Relaxed crystal structures

Na2Sn2Se3 (I213), relaxed in r2SCAN:
{"group": "I2_13", "cell": {"a": 9.16}, "sites": [["Na", "8a", 0.0578, 0.0578, 0.0578], ["Sn", "8a", 0.2875, 0.2875, 0.2875], ["Se", "12b", 0.354, 0, 0.25]]}

Na2Sn2Se3 (P21/c), relaxed in r2SCAN:
{"group": "P2_1/n", "cell": {"a": 13.39, "b": 12.02, "c": 4.979, "beta": 90.81}, "sites": [["Na", "4e", 0.108, 0.4238, -0.1291], ["Na", "4e", 0.3212, 0.5427, 0.3373], ["Sn", "4e", 0.2662, 0.1998, 0.7053], ["Sn", "4e", 0.4811, 0.3279, 0.1927], ["Se", "4e", 0.3918, 0.1323, 0.317], ["Se", "4e", 0.3375, 0.4027, -0.1721], ["Se", "4e", 0.1149, 0.2723, 0.3706]]}

Cu2CdSnTe2Se2 (Fmm2), relaxed in r2SCAN:
{"group": "Fmm2", "cell": {"a": 8.549, "b": 8.583, "c": 11.912}, "sites": [["Cu", "8b", 0.25, 0.25, 0], ["Cd", "4a", 0, 0, 0.2278], ["Sn", "4a", 0, 0, 0.7335], ["Te", "8c", 0, 0.2502, 0.8814], ["Se", "8d", 0.2421, 0, 0.599]]}
